Relaxed structures from a DFT study of the As vacancy at the Ga core of the 30° Shockley partial in GaAs (F-43m)

They can include metastable forms and reference structures, such as a clean host or a free molecule. Learned potentials proposed many of the starting structures, and made any amorphous part.

The defect in the dipole's cell (As287Ga288, charge +2), relaxed in r2SCAN:
575
Lattice="21.4436 -19.6645 0.9696 20.3312 19.6645 -0.8532 0 0 16.0337" pbc="T T T"
As 12.491 9.422 -0.368
Ga 28.728 10.208 -0.285
Ga 14.814 10.26 -0.26
As 14.825 12.739 -0.258
As 17.193 6.144 -0.188
Ga 19.514 6.947 -0.153
Ga 26.46 6.93 -0.2
As 19.484 9.402 -0.171
As 26.428 9.382 -0.208
Ga 21.802 10.208 -0.162
Ga 17.169 13.504 -0.153
Ga 24.113 13.475 -0.155
As 21.916 2.853 -0.068
Ga 17.261 3.69 -0.118
Ga 24.222 3.668 -0.091
As 24.153 6.12 -0.149
As 21.801 12.665 -0.131
As 24.134 15.931 -0.082
As 17.23 15.965 -0.075
Ga 22.032 0.4 0.049
Ga 19.568 16.782 -0.039
As 12.97 -0.456 0.144
Ga 15.215 0.417 0.055
Ga 26.855 -2.864 0.244
Ga 12.986 -2.918 0.289
As 29.291 -6.938 0.401
As 31.631 -3.587 0.386
Ga 10.729 -6.31 0.472
Ga 31.615 -6.066 0.494
As 10.756 -3.9 0.477
As 8.394 -7.021 0.596
Ga 6.1 -2.905 0.717
Ga 34.002 -2.832 0.811
As 6.14 -0.43 0.856
Ga 3.904 0.445 0.961
As 41.204 -0.415 1.081
Ga 38.921 0.437 1.155
As 4.226 2.886 1.203
As 34.105 -0.376 1.29
Ga 6.589 3.688 1.267
As 6.641 6.146 1.37
Ga 34.472 3.816 1.58
As 34.528 6.238 1.564
Ga 8.986 6.931 1.558
Ga 11.326 10.256 1.615
As 11.429 2.812 1.683
As 32.193 3.014 1.704
As 13.688 6.139 1.718
Ga 29.922 6.963 1.667
As 29.899 9.408 1.691
As 9.582 -0.624 1.765
Ga 13.744 3.681 1.798
As 27.63 6.122 1.793
Ga 16.012 6.965 1.795
As 15.989 9.428 1.761
As 22.96 9.39 1.84
Ga 18.318 10.223 1.827
Ga 25.271 10.197 1.805
As 25.261 12.65 1.833
As 18.433 2.866 1.912
As 25.394 2.852 1.914
Ga 20.747 3.675 1.923
Ga 27.695 3.667 1.853
As 20.679 6.129 1.861
Ga 22.993 6.936 1.855
As 18.328 12.682 1.854
Ga 20.652 13.49 1.88
Ga 23.021 16.774 1.948
As 30.051 -0.411 1.973
Ga 25.535 0.4 2.01
As 20.7 15.949 1.96
As 16.28 -0.411 2.116
As 23.23 -0.417 2.051
Ga 11.766 0.397 2.077
Ga 18.579 0.415 2.073
As 18.747 -16.771 2.222
Ga 21.064 -15.944 2.18
As 21.042 -3.678 2.195
Ga 16.408 -2.865 2.219
Ga 23.355 -2.868 2.197
As 21.117 -13.491 2.257
Ga 23.439 -12.676 2.265
Ga 16.508 -12.644 2.329
As 16.508 -10.201 2.344
As 23.455 -10.221 2.293
Ga 18.818 -9.392 2.297
Ga 25.781 -9.411 2.335
As 25.769 -6.954 2.309
As 18.791 -6.942 2.279
Ga 21.104 -6.131 2.261
As 14.115 -3.704 2.309
As 28.054 -3.679 2.286
Ga 30.377 -2.828 2.322
Ga 14.155 -6.158 2.355
Ga 28.094 -6.135 2.379
Ga 9.555 -3.014 2.408
Ga 32.146 0.692 2.423
As 30.449 -10.257 2.484
Ga 11.877 -9.447 2.47
As 11.862 -7.004 2.497
As 32.788 -6.933 2.53
Ga 7.235 -6.211 2.615
Ga 35.126 -6.144 2.736
As 7.249 -3.764 2.668
Ga 7.493 0.412 2.746
As 35.181 -3.682 2.816
Ga 37.536 -2.888 2.918
As 2.827 -0.424 2.966
Ga 0.546 0.429 3.023
As 37.783 -0.429 3.135
Ga 35.511 0.396 3.249
As 7.799 2.825 3.26
As 35.628 2.876 3.486
Ga 10.173 3.587 3.61
As 10.165 6.073 3.594
Ga 33.374 7.016 3.588
As 12.492 9.409 3.645
Ga 31.078 3.856 3.72
As 31.054 6.265 3.698
Ga 12.492 6.934 3.698
Ga 28.744 10.204 3.72
As 14.928 2.86 3.846
As 17.183 6.144 3.821
Ga 26.471 6.94 3.805
As 19.483 9.403 3.836
As 26.435 9.392 3.798
Ga 14.822 10.224 3.764
Ga 21.803 10.211 3.847
As 14.841 12.687 3.784
As 21.924 2.858 3.937
As 28.844 2.858 3.858
Ga 17.252 3.685 3.895
Ga 24.229 3.669 3.913
As 24.164 6.123 3.856
Ga 19.509 6.945 3.856
As 21.809 12.671 3.876
Ga 17.173 13.489 3.866
Ga 24.126 13.484 3.853
As 24.174 15.945 3.924
Ga 22.073 0.407 4.048
Ga 28.912 0.379 3.996
As 17.231 15.948 3.953
Ga 19.56 16.775 3.981
As 19.774 -0.409 4.068
As 26.631 -0.424 4.066
Ga 15.058 0.414 4.09
As 22.195 -16.778 4.176
Ga 17.589 -15.941 4.24
Ga 24.525 -15.948 4.184
As 17.577 -3.682 4.221
As 24.532 -3.689 4.223
Ga 19.879 -2.862 4.189
As 12.733 -0.435 4.199
As 17.65 -13.489 4.309
As 24.592 -13.494 4.272
Ga 19.962 -12.67 4.269
Ga 26.924 -12.682 4.334
As 19.971 -10.216 4.297
Ga 22.289 -9.403 4.293
As 15.329 -6.955 4.347
As 22.268 -6.949 4.274
Ga 17.633 -6.133 4.285
Ga 24.589 -6.142 4.298
Ga 12.939 -2.884 4.301
Ga 26.851 -2.869 4.256
As 26.953 -10.221 4.353
Ga 15.352 -9.4 4.361
As 29.297 -6.934 4.408
As 31.653 -3.589 4.4
As 13.05 -10.222 4.452
Ga 29.287 -9.407 4.46
Ga 10.671 -6.148 4.49
Ga 31.627 -6.074 4.498
As 10.636 -3.667 4.501
As 8.387 -7.009 4.603
Ga 6.167 -2.91 4.721
Ga 34.028 -2.861 4.83
As 6.411 -0.444 4.816
Ga 4.086 0.416 4.934
Ga 32.242 0.656 4.899
As 41.16 -0.424 5.117
As 34.37 -0.438 5.243
Ga 38.884 0.428 5.185
As 4.254 2.872 5.202
Ga 6.603 3.677 5.261
As 6.65 6.138 5.367
Ga 34.51 3.77 5.503
As 34.541 6.204 5.558
Ga 8.99 6.93 5.559
Ga 11.325 10.255 5.622
As 11.387 2.787 5.715
As 32.234 2.977 5.664
As 13.677 6.119 5.733
Ga 29.906 6.997 5.733
As 29.893 9.432 5.727
Ga 13.724 3.655 5.817
Ga 27.674 3.681 5.844
As 27.621 6.134 5.81
Ga 16.005 6.95 5.814
As 15.987 9.414 5.79
As 22.959 9.387 5.848
Ga 18.318 10.212 5.838
Ga 25.271 10.19 5.815
As 25.255 12.642 5.847
As 18.44 2.867 5.917
As 25.381 2.854 5.93
Ga 20.754 3.675 5.931
As 20.682 6.129 5.867
Ga 22.997 6.933 5.86
As 18.333 12.671 5.869
Ga 20.655 13.486 5.89
Ga 23.027 16.778 5.947
As 30.241 -0.359 5.966
Ga 18.598 0.416 6.045
As 20.707 15.945 5.968
As 16.305 -0.415 6.063
As 23.203 -0.419 6.084
Ga 25.497 0.402 6.062
As 18.728 -16.778 6.222
Ga 21.045 -15.945 6.187
As 21.039 -3.68 6.207
Ga 16.41 -2.867 6.214
Ga 23.351 -2.871 6.206
As 21.111 -13.492 6.265
Ga 16.51 -12.654 6.327
Ga 23.432 -12.671 6.274
As 23.455 -10.216 6.301
Ga 18.817 -9.396 6.307
Ga 25.782 -9.404 6.345
As 18.789 -6.945 6.292
As 25.776 -6.946 6.316
Ga 21.101 -6.134 6.273
As 14.118 -3.705 6.288
As 28.074 -3.661 6.29
Ga 30.4 -2.795 6.326
Ga 11.626 0.385 6.273
As 16.508 -10.208 6.355
As 11.864 -7.001 6.445
Ga 14.16 -6.157 6.352
Ga 28.104 -6.123 6.384
As 30.45 -10.259 6.489
Ga 11.875 -9.44 6.457
As 32.785 -6.933 6.542
Ga 7.231 -6.23 6.636
Ga 9.522 -3.014 6.626
As 7.224 -3.786 6.715
Ga 35.127 -6.161 6.758
As 35.179 -3.703 6.844
Ga 37.525 -2.89 6.938
As 2.869 -0.418 6.914
Ga 7.349 0.432 6.947
Ga 0.583 0.426 6.986
As 37.73 -0.426 7.178
Ga 35.461 0.467 7.243
As 9.515 -0.619 7.254
As 7.761 2.852 7.288
As 35.616 2.912 7.486
Ga 10.152 3.606 7.632
As 10.157 6.086 7.606
Ga 33.375 6.99 7.584
Ga 31.092 3.709 7.706
As 31.081 6.16 7.702
Ga 12.489 6.939 7.707
As 12.491 9.414 7.654
As 17.193 6.144 7.832
Ga 26.462 6.93 7.825
As 19.484 9.402 7.848
As 26.428 9.381 7.814
Ga 14.818 10.241 7.787
Ga 28.73 10.201 7.75
As 14.831 12.714 7.822
Ga 29.021 0.439 7.944
As 14.949 2.858 7.854
As 28.819 2.879 7.859
Ga 17.261 3.69 7.901
Ga 24.225 3.668 7.931
As 24.155 6.12 7.871
Ga 19.515 6.947 7.865
Ga 21.802 10.207 7.856
As 21.801 12.664 7.888
Ga 17.173 13.487 7.874
Ga 24.113 13.473 7.864
As 24.133 15.929 7.938
As 21.918 2.854 7.951
As 17.234 15.945 7.964
Ga 19.57 16.774 7.993
As 19.729 -0.409 8.087
As 26.718 -0.413 8.051
Ga 15.215 0.418 8.073
Ga 22.034 0.402 8.072
As 22.199 -16.781 8.171
Ga 24.531 -15.952 8.181
Ga 17.593 -15.944 8.245
As 17.56 -3.681 8.231
As 24.536 -3.682 8.226
Ga 19.865 -2.862 8.198
As 12.969 -0.455 8.161
As 17.649 -13.492 8.315
As 24.593 -13.498 8.271
Ga 19.961 -12.672 8.277
Ga 26.928 -12.693 8.335
As 19.974 -10.219 8.306
Ga 22.29 -9.403 8.303
As 22.272 -6.949 8.282
Ga 17.619 -6.135 8.294
Ga 24.593 -6.138 8.303
Ga 12.985 -2.917 8.308
Ga 26.855 -2.863 8.252
As 26.953 -10.229 8.359
Ga 15.338 -9.408 8.367
As 15.312 -6.957 8.357
As 29.291 -6.937 8.416
As 31.633 -3.585 8.415
As 13.032 -10.226 8.459
Ga 29.285 -9.411 8.467
Ga 10.728 -6.309 8.495
Ga 31.615 -6.068 8.507
As 10.755 -3.899 8.497
As 8.395 -7.025 8.621
Ga 6.099 -2.907 8.735
Ga 34.013 -2.876 8.85
As 6.139 -0.431 8.876
Ga 3.902 0.444 8.983
As 41.229 -0.426 9.116
As 34.151 -0.403 9.153
Ga 38.946 0.416 9.155
As 4.225 2.885 9.221
Ga 6.588 3.689 9.284
As 6.641 6.146 9.387
Ga 34.492 3.741 9.531
As 34.537 6.179 9.568
Ga 8.986 6.933 9.574
Ga 11.327 10.262 9.63
As 11.429 2.812 9.701
As 32.211 2.954 9.727
As 13.689 6.138 9.737
Ga 29.93 6.945 9.732
As 29.902 9.395 9.732
As 9.582 -0.623 9.781
Ga 13.744 3.68 9.816
As 27.63 6.123 9.823
Ga 16.014 6.959 9.821
As 15.993 9.421 9.798
Ga 25.27 10.197 9.825
As 25.394 2.85 9.941
As 18.433 2.863 9.93
Ga 20.747 3.674 9.942
Ga 27.691 3.67 9.891
As 20.679 6.128 9.879
Ga 22.992 6.935 9.873
As 22.959 9.389 9.858
Ga 18.321 10.221 9.85
As 25.261 12.649 9.851
As 18.331 12.68 9.883
Ga 20.654 13.487 9.903
As 30.08 -0.414 10.009
Ga 25.539 0.398 10.046
As 20.703 15.946 9.989
Ga 23.022 16.774 9.97
As 16.278 -0.412 10.133
As 23.232 -0.418 10.075
Ga 11.765 0.398 10.094
Ga 18.577 0.413 10.09
As 18.742 -16.79 10.221
Ga 21.057 -15.951 10.191
As 21.041 -3.681 10.21
Ga 16.407 -2.866 10.237
Ga 23.354 -2.87 10.212
As 21.113 -13.499 10.271
Ga 16.505 -12.665 10.331
Ga 23.435 -12.68 10.28
As 23.452 -10.225 10.309
Ga 18.813 -9.402 10.311
As 25.764 -6.957 10.324
As 18.789 -6.95 10.294
Ga 21.101 -6.135 10.277
As 14.115 -3.706 10.327
As 28.035 -3.683 10.293
As 16.504 -10.218 10.357
Ga 25.777 -9.414 10.351
Ga 14.154 -6.16 10.374
Ga 28.088 -6.139 10.393
Ga 9.555 -3.011 10.427
Ga 30.353 -2.842 10.352
Ga 32.248 0.602 10.37
As 30.45 -10.254 10.5
Ga 11.877 -9.452 10.496
As 11.861 -7.008 10.519
As 32.783 -6.924 10.547
Ga 7.234 -6.209 10.635
As 7.25 -3.763 10.686
Ga 35.099 -6.079 10.787
Ga 7.494 0.414 10.762
As 35.093 -3.589 10.939
Ga 37.483 -2.928 10.936
Ga 35.628 0.455 10.879
As 2.828 -0.424 10.993
Ga 0.548 0.428 11.055
As 37.807 -0.468 11.173
As 7.8 2.828 11.277
As 35.624 2.835 11.5
Ga 10.174 3.59 11.627
As 10.166 6.077 11.611
Ga 33.38 6.968 11.594
As 31.08 6.162 11.739
Ga 12.493 6.94 11.715
As 12.491 9.418 11.662
Ga 28.741 10.208 11.743
Ga 31.137 3.721 11.792
As 17.187 6.137 11.841
Ga 26.467 6.94 11.829
As 26.433 9.392 11.818
Ga 14.815 10.246 11.786
As 14.83 12.721 11.808
As 28.854 2.844 11.886
As 14.928 2.859 11.864
Ga 17.252 3.68 11.913
Ga 24.225 3.668 11.935
As 24.161 6.122 11.876
Ga 19.51 6.944 11.874
As 19.486 9.401 11.856
Ga 21.805 10.21 11.865
As 21.813 12.669 11.895
Ga 17.168 13.501 11.888
Ga 24.128 13.484 11.871
As 24.179 15.945 11.942
Ga 28.958 0.375 12.039
As 21.921 2.855 11.955
As 17.213 15.962 11.978
Ga 19.546 16.777 12
As 19.77 -0.414 12.084
As 26.663 -0.428 12.091
Ga 15.057 0.413 12.106
Ga 22.066 0.403 12.066
As 22.192 -16.777 12.191
Ga 17.601 -15.963 12.242
Ga 24.525 -15.948 12.201
As 17.576 -3.689 12.237
As 24.526 -3.692 12.239
Ga 19.877 -2.867 12.205
As 12.732 -0.435 12.216
As 17.641 -13.507 12.317
As 24.59 -13.494 12.287
Ga 19.957 -12.681 12.283
Ga 26.924 -12.683 12.35
As 19.965 -10.226 12.312
Ga 22.284 -9.409 12.309
As 22.263 -6.954 12.291
Ga 17.629 -6.142 12.3
Ga 24.585 -6.146 12.314
Ga 12.939 -2.885 12.319
Ga 26.844 -2.876 12.271
As 26.951 -10.222 12.369
Ga 15.347 -9.417 12.373
As 15.326 -6.968 12.362
As 29.29 -6.933 12.422
As 31.624 -3.581 12.397
As 13.051 -10.26 12.465
Ga 29.285 -9.406 12.475
Ga 10.67 -6.147 12.507
Ga 31.617 -6.063 12.509
As 10.636 -3.667 12.518
As 8.386 -7.006 12.623
Ga 6.169 -2.906 12.737
Ga 33.845 -2.346 12.837
As 6.415 -0.44 12.834
Ga 32.535 0.176 12.847
Ga 4.092 0.419 12.954
As 41.133 -0.417 13.143
Ga 38.866 0.477 13.213
As 4.255 2.875 13.219
Ga 6.605 3.681 13.278
As 6.653 6.142 13.383
Ga 34.46 3.714 13.53
As 34.542 6.16 13.572
Ga 8.993 6.937 13.575
Ga 11.328 10.273 13.637
As 32.303 2.67 13.685
As 11.388 2.788 13.732
As 13.677 6.122 13.749
Ga 29.917 6.976 13.736
As 29.897 9.416 13.735
Ga 13.725 3.656 13.833
As 27.624 6.128 13.825
Ga 16.005 6.951 13.827
As 15.99 9.416 13.796
Ga 25.269 10.192 13.832
As 25.382 2.85 13.946
As 18.439 2.863 13.934
Ga 20.751 3.674 13.947
Ga 27.678 3.673 13.866
As 20.681 6.127 13.885
Ga 22.994 6.934 13.877
As 22.959 9.387 13.865
Ga 18.319 10.217 13.854
As 25.256 12.643 13.864
As 18.334 12.676 13.884
Ga 20.656 13.489 13.904
As 30.314 -0.398 13.979
As 20.709 15.949 13.979
Ga 23.03 16.781 13.961
As 16.303 -0.418 14.08
As 23.202 -0.422 14.096
Ga 18.595 0.412 14.061
Ga 25.497 0.396 14.071
As 18.729 -16.746 14.248
Ga 21.057 -15.936 14.205
As 21.038 -3.684 14.225
Ga 16.409 -2.871 14.229
Ga 23.35 -2.873 14.225
As 21.111 -13.486 14.283
Ga 16.508 -12.674 14.339
Ga 23.433 -12.67 14.29
As 23.452 -10.217 14.318
Ga 18.812 -9.405 14.322
As 18.785 -6.952 14.308
As 25.768 -6.953 14.333
Ga 21.098 -6.138 14.29
As 14.118 -3.71 14.304
As 28.045 -3.683 14.31
Ga 30.357 -2.827 14.323
Ga 11.627 0.386 14.29
As 16.502 -10.224 14.369
Ga 25.779 -9.409 14.362
Ga 14.159 -6.163 14.366
Ga 28.095 -6.138 14.402
As 30.453 -10.249 14.505
Ga 11.876 -9.451 14.464
As 11.865 -7.01 14.456
As 32.779 -6.909 14.552
Ga 9.523 -3.012 14.642
Ga 7.229 -6.222 14.651
Ga 35.09 -6.038 14.732
As 7.225 -3.78 14.73
As 35.096 -3.529 14.763
As 2.865 -0.415 14.927
Ga 37.467 -2.882 14.951
Ga 0.579 0.432 15
Ga 7.353 0.435 14.963
As 37.66 -0.404 15.171
As 9.517 -0.617 15.271
As 7.763 2.855 15.305
As 35.634 3.043 15.568
Ga 10.153 3.609 15.648
As 10.158 6.089 15.621
Ga 33.37 6.984 15.59
Ga 35.564 0.661 15.737
Ga 31.135 3.648 15.662
As 31.09 6.119 15.687
Ga 12.49 6.944 15.722
Ga 29.035 0.421 15.935
As 14.949 2.857 15.87
As 28.841 2.864 15.862
As 19.728 -0.41 16.102
As 26.724 -0.416 16.05
As 22.202 -16.776 16.191
Ga 24.534 -15.949 16.199
As 17.56 -3.682 16.248
As 24.537 -3.682 16.248
Ga 19.865 -2.863 16.215
Ga 17.637 -15.893 16.286
As 17.66 -13.455 16.341
As 24.594 -13.495 16.288
Ga 19.974 -12.655 16.299
As 19.978 -10.206 16.324
Ga 22.295 -9.397 16.32
As 22.274 -6.945 16.3
Ga 17.619 -6.137 16.31
Ga 24.594 -6.137 16.322
Ga 26.93 -12.692 16.352
As 26.954 -10.229 16.376
Ga 15.338 -9.412 16.382
As 15.312 -6.96 16.372
As 13.031 -10.231 16.466
Ga 29.286 -9.411 16.485
